Relaxed surfaces of ZnSnAs2 (I-42d)

Miller indices refer to the conventional cell with roughly a = 5.9 Å, c = 11.7 Å. A slab's termination, or an adsorbate's site, needn't be the most stable one. Unless it was free, the lattice is the bulk crystal's, which may come from another functional.

A (101) slab (24 As, 12 Sn and 12 Zn atoms), relaxed in r2SCAN+rVV10:
48
Lattice="5.8363 0 0 0 13.0955 0 0 0 29.9539" pbc="T T F"
As 4.87 11.49 7.235
As 0.792 0.037 7.915
Zn 5.448 9.344 8.216
Zn 2.831 4.98 8.295
As 4.366 7.058 8.294
Sn 2.854 11.712 8.989
Sn 0.341 5.263 9.073
As 4.342 3.436 9.58
As 1.444 9.635 9.767
Sn 5.694 1.165 10.165
Sn 3.047 7.724 10.513
As 4.217 12.353 11.143
As 1.481 5.84 11.352
Zn 2.998 3.932 11.623
Zn 5.834 10.516 11.605
As 1.543 1.965 12.104
As 4.581 8.563 12.427
Zn 2.817 0.046 12.957
Zn 5.834 6.575 13.123
As 1.398 11.224 13.494
As 4.36 4.673 13.55
Sn 0.042 2.657 14.177
Sn 2.858 9.205 14.3
As 4.25 0.709 14.826
As 1.332 7.211 15.05
Sn 5.776 11.811 15.576
Sn 2.96 5.263 15.699
As 1.442 3.247 16.326
As 4.316 9.792 16.382
Zn 2.915 1.345 16.753
Zn 5.736 7.874 16.919
As 1.663 12.453 17.449
As 4.461 5.955 17.772
Zn 0.08 3.988 18.253
Zn 2.916 10.499 18.271
As 4.399 2.08 18.524
As 1.299 8.663 18.733
Sn 0.129 0.196 19.363
Sn 2.775 6.755 19.711
As 4.362 11.381 20.109
As 1.424 4.484 20.296
Sn 3.259 2.657 20.803
Sn 5.772 9.303 20.887
As 1.448 0.862 21.582
Zn 5.749 2.94 21.581
Zn 2.529 11.671 21.66
As 3.711 7.883 21.961
As 1.952 9.526 22.641
